Relaxed structures from a DFT study of Ru on Rh's site at the 1/2⟨110⟩ 60° dislocation in Rh (Fm-3m)

They can include metastable forms and reference structures, such as a clean host or a free molecule. Learned potentials proposed many of the starting structures, and made any amorphous part.

The defect in the dipole's cell (Rh629Ru), relaxed in PBEsol with the first 420 atoms held:
630
Lattice="40.6923 0 -0.6684 1.2043 26.2167 0.6924 0 0 8.0214" pbc="T T T"
Rh 19.523 1.009 -0.283
Rh 39.639 9.877 -0.299
Rh 29.058 0.848 -0.168
Rh 24.29 0.858 -0.246
Rh 25.884 3.016 -0.175
Rh 21.156 3.115 -0.21
Rh 22.783 5.244 -0.15
Rh 38.204 7.618 -0.202
Rh 35.098 9.699 -0.171
Rh 36.579 11.949 -0.233
Rh 33.828 0.95 -0.06
Rh 30.61 3.037 -0.112
Rh 35.337 3.162 -0.056
Rh 27.461 5.187 -0.125
Rh 32.133 5.243 -0.098
Rh 36.815 5.379 -0.078
Rh 33.62 7.463 -0.122
Rh 38.6 1.124 0.007
Rh 40.088 3.338 0.003
Rh 2.021 7.829 0.24
Rh 33.509 24.956 0.602
Rh 0.868 5.543 0.703
Rh 35.343 20.712 0.672
Rh 36.815 22.917 0.705
Rh 38.303 25.131 0.701
Rh 2.701 1.299 0.774
Rh 40.088 20.876 0.786
Rh 41.566 23.092 0.764
Rh 7.524 1.367 0.937
Rh 4.237 3.482 0.891
Rh 40.325 14.306 0.942
Rh 38.699 18.637 0.91
Rh 17.13 1.117 1.041
Rh 12.33 1.321 1.006
Rh 9.119 3.534 1.036
Rh 40.47 7.722 1.049
Rh 38.845 12.043 1.031
Rh 37.264 16.377 1.008
Rh 26.672 0.838 1.121
Rh 21.91 0.917 1.071
Rh 23.523 3.05 1.142
Rh 18.78 3.206 1.115
Rh 13.991 3.427 1.091
Rh 5.761 5.64 1.101
Rh 37.373 9.78 1.11
Rh 35.793 14.118 1.095
Rh 31.446 0.884 1.229
Rh 28.246 3.013 1.191
Rh 25.124 5.201 1.198
Rh 29.797 5.202 1.227
Rh 20.435 5.313 1.179
Rh 34.471 5.305 1.249
Rh 15.682 5.508 1.171
Rh 10.679 5.668 1.161
Rh 31.317 7.41 1.23
Rh 35.918 7.533 1.186
Rh 13.092 7.872 1.235
Rh 32.817 9.634 1.207
Rh 34.31 11.87 1.167
Rh 36.211 1.033 1.312
Rh 32.972 3.09 1.255
Rh 37.709 3.246 1.306
Rh 39.172 5.462 1.281
Rh 8.712 7.89 1.279
Rh 14.644 9.988 1.295
Rh 10.167 10.113 1.344
Rh 4.257 7.856 1.431
Rh 5.706 10.07 1.444
Rh 7.198 12.293 1.428
Rh 11.697 12.292 1.371
Rh 13.247 14.443 1.402
Rh 8.709 14.504 1.432
Rh 2.382 25.305 1.436
Rh 2.685 12.212 1.54
Rh 4.172 14.444 1.496
Rh 1.112 16.556 1.548
Rh 5.676 16.668 1.478
Rh 10.244 16.691 1.451
Rh 2.59 18.792 1.498
Rh 7.199 18.879 1.478
Rh 11.812 18.861 1.483
Rh 4.077 21.012 1.474
Rh 13.427 21.012 1.526
Rh 8.749 21.069 1.501
Rh 5.6 23.218 1.488
Rh 7.151 25.407 1.544
Rh 1.209 9.975 1.613
Rh 15.054 23.141 1.586
Rh 10.326 23.24 1.551
Rh 11.919 25.398 1.622
Rh 16.687 25.248 1.658
Rh 31.1 24.913 1.846
Rh 34.413 22.821 1.972
Rh 35.906 25.035 1.999
Rh 0.304 1.219 2.051
Rh 1.797 3.434 2.077
Rh 37.731 20.793 2.1
Rh 39.194 23.009 2.075
Rh 40.692 25.222 2.07
Rh 5.11 1.342 2.204
Rh 40.986 18.722 2.196
Rh 9.931 1.367 2.315
Rh 6.673 3.512 2.323
Rh 3.327 5.594 2.303
Rh 41.111 12.137 2.288
Rh 39.531 16.474 2.272
Rh 36.434 18.532 2.334
Rh 24.29 0.858 2.428
Rh 19.523 1.009 2.391
Rh 14.732 1.227 2.363
Rh 16.392 3.313 2.441
Rh 11.568 3.517 2.406
Rh 39.639 9.877 2.374
Rh 36.579 11.949 2.441
Rh 38.059 14.212 2.351
Rh 35.003 16.28 2.438
Rh 29.058 0.848 2.506
Rh 25.884 3.016 2.499
Rh 21.156 3.115 2.464
Rh 22.783 5.244 2.524
Rh 27.461 5.187 2.549
Rh 18.073 5.403 2.511
Rh 13.223 5.612 2.504
Rh 8.193 5.663 2.482
Rh 38.204 7.618 2.472
Rh 35.098 9.699 2.502
Rh 33.828 0.95 2.613
Rh 30.61 3.037 2.562
Rh 35.337 3.162 2.617
Rh 32.133 5.243 2.576
Rh 36.815 5.379 2.596
Rh 33.62 7.463 2.552
Rh 15.296 7.746 2.563
Rh 10.905 7.923 2.589
Rh 38.6 1.124 2.681
Rh 40.088 3.338 2.677
Rh 6.492 7.859 2.666
Rh 7.936 10.096 2.723
Rh 12.404 10.082 2.652
Rh 9.446 12.31 2.731
Rh 4.946 12.263 2.812
Rh 6.442 14.485 2.795
Rh 10.978 14.492 2.751
Rh 3.393 16.621 2.843
Rh 7.96 16.694 2.798
Rh 12.528 16.655 2.783
Rh 4.893 18.845 2.82
Rh 9.506 18.885 2.816
Rh 1.739 20.95 2.801
Rh 6.413 21.054 2.822
Rh 3.238 23.165 2.794
Rh 4.764 25.371 2.82
Rh 2.021 7.829 2.913
Rh 3.464 10.04 2.855
Rh 1.901 14.385 2.884
Rh 11.086 21.055 2.852
Rh 7.963 23.243 2.859
Rh 12.687 23.206 2.908
Rh 9.538 25.418 2.928
Rh 14.3 25.339 2.979
Rh 35.343 20.712 3.346
Rh 33.509 24.956 3.276
Rh 2.701 1.299 3.447
Rh 0.868 5.543 3.376
Rh 36.815 22.917 3.379
Rh 41.566 23.092 3.438
Rh 38.303 25.131 3.375
Rh 40.088 20.876 3.459
Rh 7.524 1.367 3.611
Rh 4.237 3.482 3.565
Rh 40.325 14.306 3.616
Rh 38.699 18.637 3.584
Rh 21.91 0.917 3.744
Rh 17.13 1.117 3.714
Rh 12.33 1.321 3.679
Rh 9.119 3.534 3.71
Rh 40.47 7.722 3.722
Rh 38.845 12.043 3.705
Rh 37.264 16.377 3.682
Rh 26.672 0.838 3.795
Rh 23.523 3.05 3.816
Rh 18.78 3.206 3.788
Rh 13.991 3.427 3.765
Rh 15.682 5.508 3.845
Rh 5.761 5.64 3.775
Rh 10.679 5.668 3.835
Rh 37.373 9.78 3.784
Rh 34.31 11.87 3.84
Rh 35.793 14.118 3.769
Rh 31.446 0.884 3.903
Rh 28.247 3.013 3.864
Rh 32.972 3.09 3.929
Rh 25.124 5.201 3.871
Rh 29.797 5.202 3.901
Rh 20.435 5.313 3.852
Rh 34.471 5.305 3.923
Rh 31.317 7.41 3.904
Rh 35.918 7.533 3.86
Rh 13.092 7.872 3.909
Rh 32.817 9.634 3.881
Rh 36.211 1.033 3.985
Rh 37.709 3.246 3.98
Rh 39.172 5.462 3.955
Rh 8.712 7.89 3.953
Rh 14.644 9.988 3.969
Rh 10.167 10.113 4.018
Rh 11.697 12.292 4.044
Rh 4.257 7.856 4.105
Rh 5.706 10.07 4.117
Rh 7.198 12.293 4.102
Rh 13.247 14.443 4.076
Rh 8.709 14.504 4.106
Rh 10.244 16.691 4.125
Rh 4.077 21.012 4.148
Rh 2.382 25.305 4.11
Rh 2.685 12.212 4.213
Rh 4.172 14.444 4.17
Rh 1.112 16.556 4.222
Rh 5.676 16.668 4.152
Rh 2.59 18.792 4.172
Rh 7.199 18.879 4.152
Rh 11.812 18.861 4.156
Rh 13.427 21.012 4.2
Rh 8.749 21.069 4.175
Rh 5.6 23.218 4.161
Rh 10.326 23.24 4.225
Rh 7.151 25.407 4.217
Rh 1.209 9.975 4.286
Rh 15.054 23.141 4.26
Rh 16.687 25.248 4.332
Rh 11.919 25.398 4.295
Rh 31.1 24.913 4.519
Rh 34.413 22.821 4.646
Rh 0.304 1.219 4.725
Rh 39.194 23.009 4.749
Rh 35.906 25.035 4.672
Rh 40.692 25.222 4.744
Rh 1.797 3.434 4.751
Rh 37.731 20.793 4.774
Rh 5.11 1.342 4.877
Rh 39.531 16.474 4.946
Rh 40.986 18.722 4.87
Rh 14.732 1.227 5.036
Rh 9.931 1.367 4.989
Rh 6.672 3.512 4.996
Rh 3.327 5.594 4.977
Rh 39.639 9.877 5.048
Rh 41.111 12.137 4.962
Rh 38.059 14.212 5.025
Rh 36.434 18.532 5.008
Rh 24.29 0.858 5.102
Rh 19.523 1.009 5.065
Rh 21.156 3.115 5.138
Rh 16.392 3.313 5.115
Rh 11.568 3.517 5.079
Rh 38.204 7.618 5.146
Rh 36.579 11.949 5.114
Rh 35.003 16.28 5.112
Rh 29.058 0.848 5.18
Rh 25.884 3.016 5.173
Rh 30.61 3.037 5.236
Rh 22.783 5.244 5.198
Rh 27.461 5.187 5.223
Rh 32.133 5.243 5.25
Rh 18.073 5.403 5.184
Rh 13.223 5.612 5.177
Rh 8.193 5.663 5.156
Rh 33.62 7.463 5.226
Rh 15.296 7.746 5.237
Rh 35.098 9.699 5.176
Rh 33.828 0.95 5.287
Rh 35.337 3.162 5.291
Rh 40.088 3.338 5.35
Rh 36.815 5.379 5.27
Rh 6.492 7.859 5.34
Rh 10.905 7.923 5.263
Rh 12.404 10.082 5.325
Rh 38.6 1.124 5.354
Rh 7.936 10.096 5.397
Rh 9.446 12.31 5.404
Rh 10.978 14.492 5.425
Rh 3.464 10.04 5.529
Rh 4.946 12.263 5.486
Rh 6.442 14.485 5.469
Rh 3.393 16.621 5.517
Rh 7.96 16.694 5.472
Rh 12.528 16.655 5.456
Rh 4.893 18.845 5.494
Rh 9.506 18.885 5.49
Rh 1.739 20.95 5.475
Rh 6.413 21.054 5.496
Rh 11.086 21.055 5.526
Rh 3.238 23.165 5.468
Rh 7.963 23.243 5.533
Rh 4.764 25.371 5.494
Rh 2.021 7.829 5.587
Rh 1.901 14.385 5.557
Rh 12.687 23.206 5.582
Rh 9.538 25.418 5.602
Rh 14.3 25.339 5.653
Rh 33.509 24.956 5.95
Rh 0.868 5.543 6.05
Rh 35.343 20.712 6.02
Rh 38.303 25.131 6.049
Rh 2.701 1.299 6.121
Rh 40.088 20.876 6.133
Rh 36.815 22.917 6.052
Rh 41.566 23.092 6.112
Rh 4.237 3.482 6.239
Rh 7.524 1.367 6.284
Rh 40.325 14.306 6.29
Rh 38.699 18.637 6.258
Rh 21.91 0.917 6.418
Rh 17.13 1.117 6.388
Rh 12.33 1.321 6.353
Rh 13.991 3.427 6.438
Rh 9.119 3.534 6.383
Rh 5.761 5.64 6.449
Rh 40.47 7.722 6.396
Rh 38.845 12.043 6.378
Rh 35.793 14.118 6.442
Rh 37.264 16.377 6.356
Rh 26.672 0.838 6.469
Rh 23.523 3.05 6.489
Rh 28.247 3.013 6.538
Rh 18.78 3.206 6.462
Rh 25.124 5.201 6.545
Rh 20.435 5.313 6.526
Rh 15.682 5.508 6.518
Rh 10.679 5.668 6.509
Rh 35.918 7.533 6.533
Rh 37.373 9.78 6.457
Rh 34.31 11.87 6.514
Rh 31.446 0.884 6.576
Rh 32.972 3.09 6.603
Rh 29.797 5.202 6.575
Rh 34.471 5.305 6.596
Rh 39.172 5.462 6.629
Rh 31.317 7.41 6.577
Rh 8.712 7.89 6.627
Rh 13.092 7.872 6.583
Rh 32.817 9.634 6.554
Rh 14.644 9.988 6.643
Rh 36.211 1.033 6.659
Rh 37.709 3.246 6.654
Rh 10.167 10.113 6.691
Rh 11.697 12.292 6.718
Rh 4.257 7.856 6.778
Rh 5.706 10.071 6.791
Rh 7.198 12.293 6.775
Rh 4.172 14.444 6.843
Rh 13.247 14.443 6.75
Rh 8.709 14.504 6.78
Rh 5.676 16.668 6.826
Rh 10.244 16.691 6.799
Rh 2.59 18.792 6.846
Rh 7.199 18.879 6.826
Rh 11.812 18.861 6.83
Rh 4.077 21.012 6.821
Rh 8.749 21.069 6.848
Rh 5.6 23.218 6.835
Rh 2.382 25.305 6.784
Rh 2.685 12.212 6.887
Rh 1.112 16.556 6.895
Rh 13.427 21.012 6.874
Rh 15.054 23.141 6.934
Rh 10.326 23.24 6.898
Rh 7.151 25.407 6.891
Rh 1.209 9.975 6.96
Rh 16.687 25.248 7.006
Rh 11.919 25.398 6.969
Rh 31.1 24.913 7.193
Rh 34.413 22.821 7.319
Rh 35.906 25.035 7.346
Rh 0.304 1.219 7.398
Rh 1.797 3.434 7.424
Rh 37.731 20.793 7.447
Rh 39.194 23.009 7.422
Rh 40.692 25.222 7.417
Rh 40.986 18.722 7.544
Rh 5.11 1.342 7.551
Rh 41.111 12.137 7.635
Rh 39.531 16.474 7.62
Rh 14.732 1.227 7.71
Rh 9.931 1.367 7.662
Rh 6.672 3.512 7.67
Rh 3.327 5.594 7.651
Rh 38.059 14.212 7.698
Rh 36.434 18.532 7.681
Rh 16.392 3.313 7.788
Rh 11.568 3.517 7.753
Rh 8.193 5.663 7.829
Rh 35.003 16.28 7.785
Rh 18.073 5.403 7.858
Rh 13.223 5.612 7.851
Rh 15.296 7.746 7.911
Rh 10.905 7.924 7.936
Rh 6.492 7.859 8.014
Rh 12.404 10.082 7.999
Rh 7.936 10.096 8.07
Rh 9.446 12.31 8.078
Rh 6.442 14.485 8.143
Rh 10.978 14.492 8.1
Rh 7.96 16.694 8.146
Rh 12.528 16.655 8.131
Rh 1.739 20.95 8.149
Rh 3.238 23.165 8.142
Rh 3.464 10.04 8.202
Rh 4.946 12.263 8.16
Rh 1.901 14.385 8.232
Rh 3.393 16.621 8.191
Rh 4.893 18.845 8.168
Rh 9.506 18.885 8.164
Rh 6.413 21.054 8.171
Rh 11.086 21.055 8.2
Rh 7.963 23.243 8.207
Rh 4.764 25.371 8.168
Rh 12.687 23.206 8.256
Rh 14.3 25.339 8.327
Rh 9.538 25.418 8.276
Rh 33.526 14.042 -0.162
Rh 24.398 7.396 -0.106
Rh 29.012 7.377 -0.102
Rh 19.806 7.524 -0.112
Rh 25.966 9.565 -0.075
Rh 30.535 9.587 -0.102
Rh 21.407 9.667 -0.065
Rh 27.501 11.752 -0.054
Rh 32.039 11.811 -0.119
Rh 22.965 11.817 -0.025
Rh 24.512 13.977 0.004
Rh 29.014 13.963 -0.048
Rh 26.041 16.14 0.03
Rh 23.12 18.371 0.133
Rh 27.502 18.361 0.099
Rh 25.529 20.584 0.213
Rh 30.449 20.614 0.274
Rh 27.09 22.719 0.339
Rh 22.22 22.827 0.285
Rh 23.88 24.935 0.37
Rh 28.686 24.888 0.438
Rh 31.972 22.773 0.483
Rh 34.191 18.426 1.138
Rh 22.097 7.447 1.227
Rh 26.704 7.372 1.234
Rh 17.535 7.624 1.224
Rh 31.266 13.991 1.239
Rh 32.747 16.215 1.197
Rh 23.684 9.602 1.268
Rh 28.251 9.561 1.252
Rh 19.14 9.757 1.275
Rh 25.234 11.761 1.303
Rh 29.769 11.77 1.256
Rh 20.701 11.896 1.321
Rh 16.198 12.117 1.342
Rh 26.764 13.945 1.324
Rh 28.279 16.158 1.333
Rh 22.262 14.031 1.364
Rh 17.765 14.254 1.384
Rh 23.81 16.17 1.382
Rh 19.323 16.389 1.434
Rh 14.806 16.589 1.443
Rh 29.721 18.396 1.385
Rh 25.306 18.334 1.465
Rh 20.918 18.508 1.486
Rh 16.405 18.731 1.489
Rh 22.992 20.646 1.549
Rh 18.138 20.853 1.539
Rh 28.016 20.59 1.568
Rh 24.643 22.741 1.644
Rh 19.819 22.942 1.609
Rh 32.883 20.661 1.744
Rh 29.537 22.743 1.726
Rh 26.28 24.889 1.734
Rh 21.479 25.028 1.688
Rh 33.527 14.042 2.511
Rh 24.398 7.395 2.567
Rh 29.012 7.377 2.572
Rh 19.806 7.525 2.561
Rh 25.967 9.562 2.599
Rh 30.535 9.587 2.572
Rh 21.407 9.666 2.609
Rh 16.886 9.868 2.62
Rh 22.965 11.814 2.649
Rh 27.502 11.751 2.62
Rh 32.039 11.811 2.555
Rh 29.014 13.961 2.625
Rh 30.51 16.183 2.608
Rh 31.956 18.4 2.621
Rh 18.446 12.001 2.667
Rh 13.949 12.223 2.691
Rh 24.513 13.966 2.685
Rh 20.014 14.14 2.711
Rh 15.51 14.359 2.73
Rh 26.042 16.142 2.711
Rh 21.573 16.266 2.755
Rh 17.07 16.499 2.776
Rh 23.12 18.379 2.812
Rh 27.501 18.36 2.771
Rh 18.677 18.632 2.826
Rh 14.114 18.808 2.824
Rh 25.529 20.59 2.888
Rh 30.448 20.615 2.948
Rh 20.531 20.747 2.879
Rh 15.776 20.943 2.871
Rh 17.43 23.05 2.935
Rh 27.091 22.721 3.013
Rh 22.221 22.829 2.959
Rh 23.88 24.935 3.044
Rh 19.08 25.139 3.009
Rh 28.686 24.889 3.112
Rh 31.972 22.773 3.157
Rh 34.191 18.426 3.812
Rh 22.097 7.447 3.901
Rh 26.704 7.372 3.908
Rh 17.535 7.624 3.897
Rh 23.684 9.601 3.942
Rh 28.251 9.561 3.927
Rh 19.14 9.757 3.95
Rh 29.769 11.77 3.93
Rh 31.266 13.991 3.914
Rh 32.747 16.215 3.87
Rh 25.235 11.761 3.972
Rh 20.701 11.896 3.996
Rh 16.198 12.117 4.015
Rh 26.764 13.946 3.997
Rh 22.262 14.032 4.034
Rh 28.279 16.158 3.999
Rh 17.765 14.253 4.058
Rh 23.807 16.177 4.093
Rh 19.323 16.388 4.102
Rh 14.806 16.589 4.116
Rh 25.307 18.335 4.132
Rh 29.721 18.396 4.058
Rh 20.917 18.508 4.159
Rh 16.405 18.731 4.163
Rh 22.991 20.646 4.217
Rh 28.015 20.591 4.241
Rh 18.139 20.852 4.213
Rh 24.643 22.741 4.318
Rh 19.819 22.942 4.283
Rh 32.883 20.661 4.418
Rh 29.536 22.742 4.4
Rh 26.28 24.888 4.409
Rh 21.479 25.028 4.361
Rh 24.398 7.396 5.242
Rh 29.011 7.377 5.246
Rh 19.807 7.524 5.234
Rh 30.534 9.587 5.246
Rh 32.039 11.811 5.229
Rh 33.526 14.042 5.185
Rh 25.966 9.565 5.274
Rh 21.407 9.668 5.282
Rh 16.886 9.868 5.293
Rh 22.966 11.817 5.324
Rh 27.501 11.752 5.293
Rh 18.446 12.002 5.341
Rh 29.014 13.963 5.298
Rh 30.507 16.184 5.282
Rh 31.955 18.4 5.295
Rh 13.949 12.223 5.365
Rh 24.511 13.979 5.366
Rh 20.014 14.138 5.385
Rh 15.511 14.359 5.404
Rh 26.039 16.144 5.392
Rh 21.575 16.266 5.436
Rh 17.072 16.498 5.45
Rh 27.503 18.364 5.444
Rh 23.118 18.373 5.493
Rh 18.677 18.63 5.5
Rh 14.114 18.808 5.498
Rh 15.776 20.943 5.545
Rh 25.526 20.585 5.563
Rh 30.448 20.614 5.622
Rh 20.53 20.747 5.552
Rh 22.221 22.827 5.634
Rh 17.431 23.05 5.609
Rh 27.09 22.719 5.687
Rh 23.88 24.935 5.718
Rh 19.081 25.139 5.683
Rh 31.972 22.773 5.831
Rh 28.686 24.888 5.786
Rh 32.747 16.214 6.544
Rh 34.19 18.426 6.485
Rh 22.097 7.448 6.574
Rh 26.704 7.371 6.582
Rh 17.536 7.625 6.571
Rh 23.684 9.603 6.616
Rh 28.251 9.561 6.6
Rh 19.139 9.756 6.623
Rh 25.233 11.766 6.648
Rh 29.769 11.771 6.604
Rh 31.266 13.991 6.587
Rh 20.698 11.891 6.669
Rh 16.198 12.117 6.689
Rh 26.769 13.942 6.67
Rh 22.266 14.046 6.711
Rh 17.765 14.254 6.732
Ru 23.813 16.18 6.749
Rh 28.277 16.159 6.677
Rh 29.721 18.396 6.732
Rh 19.326 16.387 6.779
Rh 14.805 16.589 6.79
Rh 25.313 18.32 6.808
Rh 20.914 18.512 6.835
Rh 16.405 18.731 6.837
Rh 22.99 20.64 6.895
Rh 28.015 20.59 6.916
Rh 18.138 20.852 6.887
Rh 24.642 22.736 6.992
Rh 19.819 22.942 6.956
Rh 21.479 25.029 7.035
Rh 32.882 20.661 7.092
Rh 29.537 22.742 7.074
Rh 26.279 24.888 7.082
Rh 16.886 9.868 7.967
Rh 18.446 12.002 8.015
Rh 13.949 12.223 8.039
Rh 30.507 16.184 7.955
Rh 31.955 18.4 7.968
Rh 20.013 14.137 8.058
Rh 15.511 14.359 8.078
Rh 21.576 16.263 8.095
Rh 17.072 16.498 8.122
Rh 18.677 18.63 8.175
Rh 14.114 18.808 8.171
Rh 20.53 20.747 8.227
Rh 15.776 20.943 8.219
Rh 17.431 23.05 8.283
Rh 19.081 25.139 8.357
